Relaxed structures from a DFT study of an adlayer of N(CH3)3 on Al-terminated D023-ZrAl3(110)

They can include metastable forms and reference structures, such as a clean host or a free molecule. Learned potentials proposed many of the starting structures, and made any amorphous part.

A slab (Al66C12H36N4Zr18), relaxed in rev-vdW-DF2 with the first 48 atoms held:
136
Lattice="12.1265 0 0 -0.2084 12.1247 0 0 0 25" pbc="T T F"
Al 6.063 0 6
Al 0.993 1.01 6
Al 8.05 2.021 6
Al 2.979 3.031 6
Al 10.036 4.042 6
Al 4.966 5.052 6
Al -0.104 6.062 6
Al 6.952 7.073 6
Al 1.882 8.083 6
Al 8.938 9.094 6
Al 3.869 10.104 6
Al 10.925 11.114 6
Al 3.529 0.505 7.417
Zr 10.662 1.439 7.417
Zr 5.437 2.602 7.417
Al 0.444 3.537 7.417
Al 7.502 4.546 7.417
Zr 2.508 5.481 7.417
Zr 9.41 6.644 7.417
Al 4.416 7.579 7.417
Al 11.474 8.588 7.417
Zr 6.481 9.523 7.417
Zr 1.256 10.685 7.417
Al 8.389 11.62 7.417
Al 6.063 0 8.834
Al 0.993 1.01 8.834
Al 8.05 2.021 8.834
Al 2.979 3.031 8.834
Al 10.036 4.042 8.834
Al 4.966 5.052 8.834
Al -0.104 6.062 8.834
Al 6.952 7.073 8.834
Al 1.882 8.083 8.834
Al 8.938 9.094 8.834
Al 3.869 10.104 8.834
Al 10.925 11.114 8.834
Zr 3.451 0.581 10.25
Al 10.584 1.516 10.25
Al 5.515 2.525 10.25
Zr 0.522 3.46 10.25
Zr 7.423 4.623 10.25
Al 2.43 5.558 10.25
Al 9.488 6.567 10.25
Zr 4.495 7.502 10.25
Zr 11.396 8.665 10.25
Al 6.403 9.599 10.25
Al 1.334 10.608 10.25
Zr 8.467 11.543 10.25
Al 6.064 0 11.584
Al 8.046 2.026 11.552
Al 10.032 4.05 11.623
Al -0.104 6.063 11.553
Al 1.885 8.075 11.623
Al 3.872 10.1 11.552
Al 0.998 1.02 11.703
Al 2.961 3.021 11.721
Al 4.97 5.067 11.712
Al 6.947 7.058 11.713
Al 8.957 9.104 11.721
Al 10.919 11.104 11.705
Zr 10.637 1.459 13.033
Zr 5.435 2.596 13.032
Zr 6.483 9.529 13.033
Zr 1.28 10.666 13.032
Zr 2.499 5.474 13.075
Zr 9.418 6.652 13.075
Al 3.451 0.591 13.387
Al 7.466 4.587 13.361
Al 4.451 7.538 13.362
Al 8.466 11.534 13.386
Al 0.51 3.46 13.502
Al 11.407 8.665 13.501
Al 6.062 0.001 14.218
Al 8.02 1.988 14.161
Al -0.104 6.062 14.151
Al 3.898 10.136 14.16
Al 10.006 4.04 14.395
Al 1.91 8.087 14.394
Al 0.97 0.987 14.483
Al 4.99 5.085 14.483
Al 6.927 7.041 14.483
Al 10.946 11.137 14.487
Al 3.041 3 14.681
Al 8.875 9.125 14.684
H 4.13 0.704 16.631
H 7.749 3.655 16.613
H 4.169 8.397 16.616
H 7.684 11.389 16.614
H 9.363 1.875 16.72
N 9.844 3.93 16.661
H 8.28 5.35 16.679
H 3.572 6.725 16.689
N 2.065 8.204 16.66
H 2.626 10.24 16.721
H 11.097 2.227 16.767
H 5.435 2.725 16.825
H 6.477 9.314 16.837
H 0.879 9.955 16.755
H 9.453 11.42 16.841
H 2.365 0.758 16.878
N 3.331 2.64 16.907
H 11.832 4.563 16.929
H 10.62 5.868 16.874
H 1.22 6.298 16.886
H 0.053 7.644 16.913
N 8.575 9.496 16.91
C 10.116 2.56 17.137
C 8.484 4.339 17.063
C 3.408 7.745 17.069
C 1.844 9.585 17.132
C 3.324 1.192 17.198
H 1.268 2.862 17.249
H 4.641 4.283 17.173
C 10.823 4.856 17.249
C 1.048 7.321 17.247
H 7.343 7.799 17.203
H 10.647 9.373 17.248
C 8.518 10.948 17.18
C 4.612 3.202 17.377
H 2.225 4.368 17.379
H 9.758 7.828 17.41
C 7.323 8.883 17.392
C 2.213 3.293 17.61
C 9.723 8.906 17.62
H 10.086 2.525 18.244
H 8.385 4.321 18.167
H 3.504 7.764 18.172
H 1.868 9.621 18.239
H 3.468 1.019 18.282
H 8.377 11.13 18.263
H 10.763 4.842 18.356
H 1.097 7.344 18.355
H 4.731 3.029 18.464
H 7.199 9.066 18.477
H 2.294 3.147 18.705
H 9.638 9.069 18.712

A slab (Al66C12H36N4Zr18), relaxed in rev-vdW-DF2 with the first 48 atoms held:
136
Lattice="12.1265 0 0 -0.2084 12.1247 0 0 0 25" pbc="T T F"
Al 6.063 0 6
Al 0.993 1.01 6
Al 8.05 2.021 6
Al 2.979 3.031 6
Al 10.036 4.042 6
Al 4.966 5.052 6
Al -0.104 6.062 6
Al 6.952 7.073 6
Al 1.882 8.083 6
Al 8.938 9.094 6
Al 3.869 10.104 6
Al 10.925 11.114 6
Al 3.529 0.505 7.417
Zr 10.662 1.439 7.417
Zr 5.437 2.602 7.417
Al 0.444 3.537 7.417
Al 7.502 4.546 7.417
Zr 2.508 5.481 7.417
Zr 9.41 6.644 7.417
Al 4.416 7.579 7.417
Al 11.474 8.588 7.417
Zr 6.481 9.523 7.417
Zr 1.256 10.685 7.417
Al 8.389 11.62 7.417
Al 6.063 0 8.834
Al 0.993 1.01 8.834
Al 8.05 2.021 8.834
Al 2.979 3.031 8.834
Al 10.036 4.042 8.834
Al 4.966 5.052 8.834
Al -0.104 6.062 8.834
Al 6.952 7.073 8.834
Al 1.882 8.083 8.834
Al 8.938 9.094 8.834
Al 3.869 10.104 8.834
Al 10.925 11.114 8.834
Zr 3.451 0.581 10.25
Al 10.584 1.516 10.25
Al 5.515 2.525 10.25
Zr 0.522 3.46 10.25
Zr 7.423 4.623 10.25
Al 2.43 5.558 10.25
Al 9.488 6.567 10.25
Zr 4.495 7.502 10.25
Zr 11.396 8.665 10.25
Al 6.403 9.599 10.25
Al 1.334 10.608 10.25
Zr 8.467 11.543 10.25
Al 6.058 0.003 11.552
Al 8.049 2.02 11.584
Al 10.04 4.038 11.552
Al -0.096 6.06 11.623
Al 1.882 8.083 11.553
Al 3.86 10.107 11.623
Al 1.008 1.015 11.712
Al 2.965 3.026 11.711
Al 4.976 5.071 11.721
Al 6.942 7.068 11.703
Al 8.948 9.099 11.705
Al 10.915 11.095 11.722
Zr 10.656 1.437 13.033
Zr 5.443 2.604 13.032
Zr 9.429 6.62 13.033
Zr 6.461 9.547 13.033
Zr 2.515 5.49 13.074
Zr 1.248 10.676 13.075
Al 3.487 0.539 13.36
Al 0.485 3.503 13.361
Al 7.414 4.623 13.387
Al 8.476 11.544 13.387
Al 4.494 7.513 13.502
Al 11.395 8.654 13.502
Al 6.095 0.03 14.16
Al 8.048 2.022 14.217
Al 10.004 4.011 14.16
Al 1.881 8.083 14.151
Al 12.018 6.033 14.394
Al 3.869 10.134 14.395
Al 1.024 1.036 14.482
Al 2.947 3.006 14.481
Al 6.975 7.096 14.484
Al 8.915 9.071 14.488
Al 4.996 4.99 14.681
Al 10.894 11.177 14.685
H 4.401 0.278 16.606
H 8.849 0.259 16.62
H 11.783 3.759 16.606
H 7.297 3.917 16.633
H 1.308 4.409 16.683
H 9.892 5.244 16.728
N 11.909 5.868 16.659
N 3.972 10.302 16.66
H 6.014 10.835 16.724
H 2.512 11.828 16.674
H 5.282 2.605 16.833
H 10.122 6.999 16.758
H 5.706 9.093 16.771
H 8.585 10.613 16.819
H 10.933 1.435 16.861
N 5.357 4.71 16.906
H 7.236 5.684 16.869
H 1.664 6.767 16.885
H 0.286 7.895 16.913
H 3.386 8.3 16.931
H 2.053 9.48 16.874
N 10.52 11.464 16.912
C 0.283 4.539 17.062
C 10.524 6.047 17.135
C 5.347 10.066 17.139
C 3.528 11.652 17.059
H 0.312 0.549 17.218
H 3.721 3.393 17.179
C 6.806 4.725 17.196
H 5.124 6.773 17.238
C 0.637 6.91 17.247
C 3.07 9.302 17.25
H 10.619 9.387 17.23
C 9.068 11.536 17.175
C 11.355 0.579 17.407
C 4.802 3.428 17.381
H 3.624 5.808 17.374
H 0.045 10.259 17.412
C 4.699 5.827 17.604
C 11.092 10.303 17.615
H 0.268 4.438 18.166
H 10.492 6.023 18.242
H 5.379 10.098 18.246
H 3.543 11.755 18.162
H 6.98 4.588 18.281
H 8.882 11.663 18.259
H 0.616 6.859 18.355
H 3.082 9.364 18.357
H 11.173 0.694 18.493
H 4.977 3.315 18.469
H 4.846 5.752 18.699
H 10.923 10.379 18.706

A slab (Al66C15H45N5Zr18), relaxed in rev-vdW-DF2 with the first 48 atoms held:
149
Lattice="12.1265 0 0 -0.2084 12.1247 0 0 0 25" pbc="T T F"
Al 6.063 0 6
Al 0.993 1.01 6
Al 8.05 2.021 6
Al 2.979 3.031 6
Al 10.036 4.042 6
Al 4.966 5.052 6
Al -0.104 6.062 6
Al 6.952 7.073 6
Al 1.882 8.083 6
Al 8.938 9.094 6
Al 3.869 10.104 6
Al 10.925 11.114 6
Al 3.529 0.505 7.417
Zr 10.662 1.439 7.417
Zr 5.437 2.602 7.417
Al 0.444 3.537 7.417
Al 7.502 4.546 7.417
Zr 2.508 5.481 7.417
Zr 9.41 6.644 7.417
Al 4.416 7.579 7.417
Al 11.474 8.588 7.417
Zr 6.481 9.523 7.417
Zr 1.256 10.685 7.417
Al 8.389 11.62 7.417
Al 6.063 0 8.834
Al 0.993 1.01 8.834
Al 8.05 2.021 8.834
Al 2.979 3.031 8.834
Al 10.036 4.042 8.834
Al 4.966 5.052 8.834
Al -0.104 6.062 8.834
Al 6.952 7.073 8.834
Al 1.882 8.083 8.834
Al 8.938 9.094 8.834
Al 3.869 10.104 8.834
Al 10.925 11.114 8.834
Zr 3.451 0.581 10.25
Al 10.584 1.516 10.25
Al 5.515 2.525 10.25
Zr 0.522 3.46 10.25
Zr 7.423 4.623 10.25
Al 2.43 5.558 10.25
Al 9.488 6.567 10.25
Zr 4.495 7.502 10.25
Zr 11.396 8.665 10.25
Al 6.403 9.599 10.25
Al 1.334 10.608 10.25
Zr 8.467 11.543 10.25
Al 8.058 2.02 11.548
Al 6.061 0.001 11.627
Al 10.04 4.038 11.627
Al 12.021 6.056 11.554
Al 1.876 8.086 11.579
Al 3.871 10.105 11.553
Al 0.997 1.022 11.706
Al 2.96 3.011 11.72
Al 4.968 5.056 11.694
Al 6.936 7.054 11.731
Al 8.932 9.092 11.705
Al 10.904 11.098 11.724
Zr 5.455 2.6 13.021
Zr 2.496 5.494 13.028
Zr 1.262 10.682 13.027
Zr 10.664 1.427 13.067
Zr 9.415 6.627 13.07
Zr 6.46 9.538 13.063
Al 0.482 3.493 13.347
Al 3.488 0.564 13.351
Al 4.506 7.497 13.402
Al 11.402 8.671 13.382
Al 7.449 4.626 13.508
Al 8.456 11.547 13.508
Al 8.06 2.012 14.141
Al -0.09 6.096 14.162
Al 1.892 8.091 14.211
Al 3.85 10.09 14.16
Al 6.007 0.045 14.399
Al 10.082 4.019 14.396
Al 1.031 1.044 14.482
Al 2.952 3.019 14.525
Al 4.934 5.02 14.466
Al 8.919 9.076 14.467
Al 6.936 7.097 14.702
Al 11.005 11.082 14.678
H 3.606 0.247 16.62
H 4.864 2.261 16.611
H 11.655 2.383 16.641
H 0.305 3.98 16.563
H 4.437 7.318 16.596
H 0.138 8.796 16.585
H 5.28 8.887 16.553
N 5.711 0.329 16.673
H 6.631 2.228 16.662
N 10.317 4.011 16.652
H 9.378 5.895 16.703
H 11.141 5.947 16.823
H 10.496 8.742 16.77
H 1.32 10.86 16.797
H 7.78 0.116 16.943
H 9.29 2.188 16.86
H 8.261 3.638 16.927
N 11.352 10.673 16.906
H 4.202 10.795 16.872
C 11.612 3.412 17.028
H 1.978 6.112 17.02
N 6.518 7.236 16.966
H 6.651 10.719 16.96
C 5.727 1.749 17.06
H 5.649 5.315 17.121
C 5.215 7.925 17.08
H 7.682 8.984 17.097
C 11.416 9.217 17.144
C 4.232 11.863 17.128
H 0.67 0.24 17.221
C 9.226 3.218 17.24
C 10.248 5.395 17.151
H 9.288 10.781 17.273
C 6.644 11.765 17.291
H 10.373 0.203 17.448
C 0.485 11.276 17.38
H 2.93 3.995 17.519
H 7.386 5.403 17.548
C 6.421 5.918 17.622
C 7.546 8.042 17.647
C 10.213 11.246 17.641
H 8.503 7.507 17.651
H 11.733 3.413 18.13
C 2.016 6.391 18.085
H 2.179 7.48 18.146
H 4.954 8.075 18.145
H 5.696 1.845 18.165
H 11.538 9.008 18.226
H 4.124 11.977 18.226
H 9.292 3.218 18.346
H 10.193 5.408 18.258
H 6.59 11.814 18.398
H 1.023 6.168 18.546
H 0.63 11.065 18.458
C 2.984 4.251 18.589
N 3.103 5.69 18.747
H 6.141 6.035 18.686
H 7.245 8.257 18.691
H 10.313 11.068 18.73
H 3.866 3.753 19.023
H 2.076 3.839 19.091
C 3.209 6.067 20.143
H 3.353 7.155 20.228
H 4.072 5.564 20.606
H 2.298 5.796 20.731

A slab (Al66C15H45N5Zr18), relaxed in rev-vdW-DF2 with the first 48 atoms held:
149
Lattice="12.1265 0 0 -0.2084 12.1247 0 0 0 25" pbc="T T F"
Al 6.063 0 6
Al 0.993 1.01 6
Al 8.05 2.021 6
Al 2.979 3.031 6
Al 10.036 4.042 6
Al 4.966 5.052 6
Al -0.104 6.062 6
Al 6.952 7.073 6
Al 1.882 8.083 6
Al 8.938 9.094 6
Al 3.869 10.104 6
Al 10.925 11.114 6
Al 3.529 0.505 7.417
Zr 10.662 1.439 7.417
Zr 5.437 2.602 7.417
Al 0.444 3.537 7.417
Al 7.502 4.546 7.417
Zr 2.508 5.481 7.417
Zr 9.41 6.644 7.417
Al 4.416 7.579 7.417
Al 11.474 8.588 7.417
Zr 6.481 9.523 7.417
Zr 1.256 10.685 7.417
Al 8.389 11.62 7.417
Al 6.063 0 8.834
Al 0.993 1.01 8.834
Al 8.05 2.021 8.834
Al 2.979 3.031 8.834
Al 10.036 4.042 8.834
Al 4.966 5.052 8.834
Al -0.104 6.062 8.834
Al 6.952 7.073 8.834
Al 1.882 8.083 8.834
Al 8.938 9.094 8.834
Al 3.869 10.104 8.834
Al 10.925 11.114 8.834
Zr 3.451 0.581 10.25
Al 10.584 1.516 10.25
Al 5.515 2.525 10.25
Zr 0.522 3.46 10.25
Zr 7.423 4.623 10.25
Al 2.43 5.558 10.25
Al 9.488 6.567 10.25
Zr 4.495 7.502 10.25
Zr 11.396 8.665 10.25
Al 6.403 9.599 10.25
Al 1.334 10.608 10.25
Zr 8.467 11.543 10.25
Al 8.058 2.02 11.548
Al 6.061 0.001 11.627
Al 10.04 4.038 11.627
Al 12.021 6.056 11.555
Al 1.876 8.086 11.58
Al 3.871 10.105 11.553
Al 0.997 1.022 11.706
Al 2.96 3.011 11.72
Al 4.968 5.056 11.694
Al 6.936 7.054 11.731
Al 8.932 9.091 11.705
Al 10.904 11.098 11.724
Zr 5.455 2.6 13.022
Zr 2.496 5.493 13.029
Zr 1.262 10.682 13.027
Zr 10.664 1.427 13.067
Zr 9.415 6.627 13.07
Zr 6.46 9.537 13.063
Al 0.482 3.493 13.347
Al 3.488 0.564 13.35
Al 4.506 7.497 13.402
Al 11.402 8.671 13.382
Al 7.449 4.626 13.508
Al 8.456 11.547 13.509
Al 8.06 2.012 14.141
Al -0.09 6.095 14.162
Al 1.892 8.09 14.211
Al 3.85 10.089 14.16
Al 6.008 0.045 14.399
Al 10.082 4.019 14.396
Al 1.031 1.043 14.482
Al 2.952 3.019 14.525
Al 4.934 5.02 14.466
Al 8.92 9.076 14.467
Al 6.936 7.097 14.702
Al 11.005 11.082 14.678
H 3.605 0.251 16.618
H 4.868 2.263 16.61
H 11.65 2.377 16.639
H 0.305 3.971 16.563
H 4.439 7.312 16.597
H 0.144 8.799 16.587
H 5.277 8.883 16.554
N 5.71 0.328 16.672
H 6.635 2.224 16.664
N 10.318 4.009 16.652
H 9.384 5.896 16.705
H 11.148 5.942 16.825
H 10.502 8.74 16.768
H 1.32 10.865 16.8
H 7.779 0.11 16.943
H 9.286 2.189 16.86
H 8.26 3.641 16.925
N 11.352 10.673 16.906
H 4.197 10.797 16.87
C 11.61 3.405 17.028
H 1.981 6.106 17.03
N 6.52 7.235 16.966
H 6.646 10.715 16.959
C 5.729 1.748 17.06
H 5.657 5.311 17.12
C 5.216 7.921 17.081
H 7.681 8.985 17.096
C 11.419 9.217 17.144
C 4.229 11.865 17.127
H 0.666 0.243 17.222
C 9.224 3.219 17.239
C 10.253 5.393 17.153
H 9.287 10.777 17.271
C 6.641 11.761 17.291
H 10.368 0.2 17.447
C 0.483 11.279 17.381
H 2.932 3.988 17.525
H 7.393 5.405 17.549
C 6.427 5.917 17.622
H 8.504 7.509 17.649
C 7.546 8.043 17.646
C 10.21 11.243 17.64
H 11.732 3.405 18.129
C 2.024 6.385 18.095
H 4.954 8.07 18.146
H 5.698 1.843 18.165
H 2.187 7.473 18.156
H 11.54 9.009 18.226
H 4.122 11.978 18.224
H 9.29 3.219 18.346
H 10.197 5.405 18.26
H 6.587 11.81 18.398
H 0.627 11.069 18.46
C 2.992 4.244 18.595
H 1.033 6.161 18.561
H 6.145 6.033 18.685
H 7.245 8.257 18.691
H 10.31 11.066 18.729
N 3.114 5.683 18.752
H 3.875 3.744 19.025
H 2.085 3.833 19.101
C 3.227 6.06 20.147
H 3.374 7.148 20.231
H 4.092 5.556 20.605
H 2.32 5.79 20.74

A slab (Al66C15H45N5Zr18), relaxed in rev-vdW-DF2 with the first 48 atoms held:
149
Lattice="12.1265 0 0 -0.2084 12.1247 0 0 0 25" pbc="T T F"
Al 6.063 0 6
Al 0.993 1.01 6
Al 8.05 2.021 6
Al 2.979 3.031 6
Al 10.036 4.042 6
Al 4.966 5.052 6
Al -0.104 6.062 6
Al 6.952 7.073 6
Al 1.882 8.083 6
Al 8.938 9.094 6
Al 3.869 10.104 6
Al 10.925 11.114 6
Al 3.529 0.505 7.417
Zr 10.662 1.439 7.417
Zr 5.437 2.602 7.417
Al 0.444 3.537 7.417
Al 7.502 4.546 7.417
Zr 2.508 5.481 7.417
Zr 9.41 6.644 7.417
Al 4.416 7.579 7.417
Al 11.474 8.588 7.417
Zr 6.481 9.523 7.417
Zr 1.256 10.685 7.417
Al 8.389 11.62 7.417
Al 6.063 0 8.834
Al 0.993 1.01 8.834
Al 8.05 2.021 8.834
Al 2.979 3.031 8.834
Al 10.036 4.042 8.834
Al 4.966 5.052 8.834
Al -0.104 6.062 8.834
Al 6.952 7.073 8.834
Al 1.882 8.083 8.834
Al 8.938 9.094 8.834
Al 3.869 10.104 8.834
Al 10.925 11.114 8.834
Zr 3.451 0.581 10.25
Al 10.584 1.516 10.25
Al 5.515 2.525 10.25
Zr 0.522 3.46 10.25
Zr 7.423 4.623 10.25
Al 2.43 5.558 10.25
Al 9.488 6.567 10.25
Zr 4.495 7.502 10.25
Zr 11.396 8.665 10.25
Al 6.403 9.599 10.25
Al 1.334 10.608 10.25
Zr 8.467 11.543 10.25
Al 8.058 2.02 11.548
Al 6.061 0.001 11.627
Al 10.04 4.038 11.627
Al 12.021 6.056 11.555
Al 1.876 8.086 11.579
Al 3.872 10.105 11.553
Al 0.997 1.022 11.706
Al 2.96 3.011 11.72
Al 4.968 5.056 11.694
Al 6.936 7.054 11.731
Al 8.932 9.092 11.705
Al 10.904 11.099 11.724
Zr 5.455 2.6 13.022
Zr 2.496 5.494 13.029
Zr 1.262 10.682 13.027
Zr 10.664 1.428 13.067
Zr 9.415 6.627 13.07
Zr 6.46 9.538 13.063
Al 0.482 3.494 13.347
Al 3.488 0.565 13.351
Al 4.506 7.498 13.402
Al 11.402 8.671 13.382
Al 7.45 4.626 13.508
Al 8.456 11.548 13.508
Al 8.06 2.013 14.142
Al -0.09 6.096 14.162
Al 1.892 8.091 14.21
Al 3.85 10.09 14.16
Al 6.007 0.045 14.4
Al 10.082 4.02 14.396
Al 1.03 1.044 14.483
Al 2.952 3.019 14.526
Al 4.935 5.021 14.466
Al 8.919 9.077 14.467
Al 6.936 7.097 14.703
Al 11.005 11.083 14.678
H 5.288 8.895 16.549
H 3.605 0.241 16.622
H 4.855 2.259 16.614
H 11.658 2.388 16.642
H 0.304 3.986 16.565
H 4.438 7.33 16.592
H 0.131 8.792 16.584
N 5.71 0.329 16.674
H 6.622 2.233 16.662
N 10.316 4.013 16.652
H 9.373 5.895 16.702
H 11.136 5.951 16.823
H 10.49 8.744 16.772
H 1.321 10.852 16.795
H 7.78 0.125 16.944
H 9.291 2.189 16.86
H 8.26 3.638 16.927
N 11.352 10.672 16.906
H 4.206 10.791 16.873
C 11.612 3.416 17.03
H 1.974 6.189 17.034
N 6.518 7.239 16.967
H 6.657 10.724 16.96
C 5.721 1.75 17.061
H 5.645 5.321 17.119
C 5.218 7.934 17.077
H 7.688 8.984 17.098
C 11.411 9.216 17.145
C 4.233 11.859 17.13
H 0.676 0.235 17.22
C 9.226 3.219 17.24
C 10.244 5.397 17.151
H 9.289 10.788 17.274
C 6.646 11.77 17.292
H 10.379 0.206 17.448
C 0.488 11.271 17.379
H 2.939 4.077 17.519
H 7.378 5.405 17.555
C 6.415 5.923 17.624
C 7.547 8.043 17.649
C 10.215 11.25 17.641
H 8.502 7.504 17.656
H 11.732 3.418 18.131
C 2.007 6.463 18.101
H 4.954 8.086 18.141
H 5.692 1.845 18.166
H 2.165 7.552 18.168
H 11.535 9.008 18.226
H 4.126 11.972 18.228
H 9.292 3.219 18.347
H 10.189 5.411 18.258
H 6.591 11.818 18.399
H 0.633 11.06 18.457
C 2.985 4.324 18.592
H 1.012 6.232 18.556
H 6.129 6.042 18.686
H 7.244 8.26 18.692
H 10.316 11.071 18.73
N 3.093 5.763 18.764
H 3.868 3.828 19.026
H 2.077 3.901 19.085
C 3.188 6.129 20.163
H 3.326 7.217 20.258
H 4.051 5.627 20.627
H 2.276 5.848 20.743

A slab (Al66C15H45N5Zr18), relaxed in rev-vdW-DF2 with the first 48 atoms held:
149
Lattice="12.1265 0 0 -0.2084 12.1247 0 0 0 25" pbc="T T F"
Al 6.063 0 6
Al 0.993 1.01 6
Al 8.05 2.021 6
Al 2.979 3.031 6
Al 10.036 4.042 6
Al 4.966 5.052 6
Al -0.104 6.062 6
Al 6.952 7.073 6
Al 1.882 8.083 6
Al 8.938 9.094 6
Al 3.869 10.104 6
Al 10.925 11.114 6
Al 3.529 0.505 7.417
Zr 10.662 1.439 7.417
Zr 5.437 2.602 7.417
Al 0.444 3.537 7.417
Al 7.502 4.546 7.417
Zr 2.508 5.481 7.417
Zr 9.41 6.644 7.417
Al 4.416 7.579 7.417
Al 11.474 8.588 7.417
Zr 6.481 9.523 7.417
Zr 1.256 10.685 7.417
Al 8.389 11.62 7.417
Al 6.063 0 8.834
Al 0.993 1.01 8.834
Al 8.05 2.021 8.834
Al 2.979 3.031 8.834
Al 10.036 4.042 8.834
Al 4.966 5.052 8.834
Al -0.104 6.062 8.834
Al 6.952 7.073 8.834
Al 1.882 8.083 8.834
Al 8.938 9.094 8.834
Al 3.869 10.104 8.834
Al 10.925 11.114 8.834
Zr 3.451 0.581 10.25
Al 10.584 1.516 10.25
Al 5.515 2.525 10.25
Zr 0.522 3.46 10.25
Zr 7.423 4.623 10.25
Al 2.43 5.558 10.25
Al 9.488 6.567 10.25
Zr 4.495 7.502 10.25
Zr 11.396 8.665 10.25
Al 6.403 9.599 10.25
Al 1.334 10.608 10.25
Zr 8.467 11.543 10.25
Al 8.058 2.02 11.548
Al 6.061 0.001 11.627
Al 10.04 4.038 11.627
Al 12.021 6.056 11.555
Al 1.876 8.086 11.579
Al 3.872 10.105 11.553
Al 0.997 1.022 11.706
Al 2.96 3.011 11.72
Al 4.968 5.056 11.694
Al 6.936 7.054 11.731
Al 8.932 9.092 11.705
Al 10.904 11.099 11.724
Zr 5.455 2.6 13.022
Zr 2.496 5.494 13.029
Zr 1.262 10.683 13.027
Zr 10.664 1.428 13.067
Zr 9.415 6.628 13.07
Zr 6.46 9.538 13.063
Al 0.482 3.494 13.347
Al 3.488 0.565 13.351
Al 4.507 7.498 13.402
Al 11.403 8.671 13.382
Al 7.449 4.626 13.508
Al 8.456 11.548 13.509
Al 8.06 2.013 14.141
Al -0.09 6.096 14.162
Al 1.892 8.091 14.21
Al 3.85 10.09 14.16
Al 6.007 0.046 14.4
Al 10.082 4.02 14.396
Al 1.031 1.044 14.483
Al 2.952 3.02 14.527
Al 4.934 5.021 14.467
Al 8.92 9.077 14.467
Al 6.937 7.098 14.703
Al 11.005 11.083 14.678
H 5.29 8.896 16.547
H 3.604 0.241 16.622
H 4.852 2.259 16.617
H 11.65 2.384 16.639
H 0.302 3.98 16.569
H 4.44 7.33 16.592
H 0.133 8.795 16.585
N 5.709 0.33 16.674
H 6.62 2.234 16.663
N 10.314 4.013 16.652
H 9.378 5.899 16.701
H 11.142 5.948 16.826
H 10.491 8.746 16.772
H 1.321 10.855 16.797
H 7.779 0.125 16.946
H 9.283 2.192 16.859
H 8.256 3.645 16.922
N 11.352 10.674 16.905
H 4.206 10.791 16.872
C 11.607 3.411 17.03
N 6.52 7.241 16.968
H 6.656 10.725 16.96
C 5.719 1.75 17.063
H 5.654 5.32 17.114
H 1.967 6.225 17.051
C 5.22 7.935 17.076
H 7.688 8.987 17.099
C 11.412 9.218 17.145
C 4.232 11.86 17.129
H 0.676 0.238 17.22
C 9.22 3.223 17.238
C 10.247 5.397 17.151
H 9.289 10.79 17.273
C 6.645 11.77 17.293
H 10.379 0.208 17.448
C 0.488 11.274 17.379
H 2.93 4.114 17.532
H 7.383 5.411 17.564
C 6.417 5.925 17.625
C 7.548 8.045 17.65
C 10.215 11.252 17.641
H 8.504 7.508 17.657
H 11.725 3.408 18.131
C 2.008 6.502 18.116
H 4.955 8.089 18.14
H 5.691 1.845 18.168
H 2.17 7.591 18.179
H 11.535 9.011 18.226
H 4.124 11.972 18.227
H 9.283 3.223 18.345
H 10.189 5.41 18.258
H 6.589 11.818 18.399
H 0.632 11.063 18.457
C 2.985 4.362 18.604
H 1.017 6.276 18.58
H 6.123 6.044 18.685
H 7.245 8.263 18.693
H 10.315 11.073 18.73
N 3.099 5.8 18.772
H 3.87 3.863 19.032
H 2.079 3.942 19.105
C 3.208 6.17 20.169
H 3.349 7.258 20.26
H 4.075 5.668 20.626
H 2.302 5.892 20.759
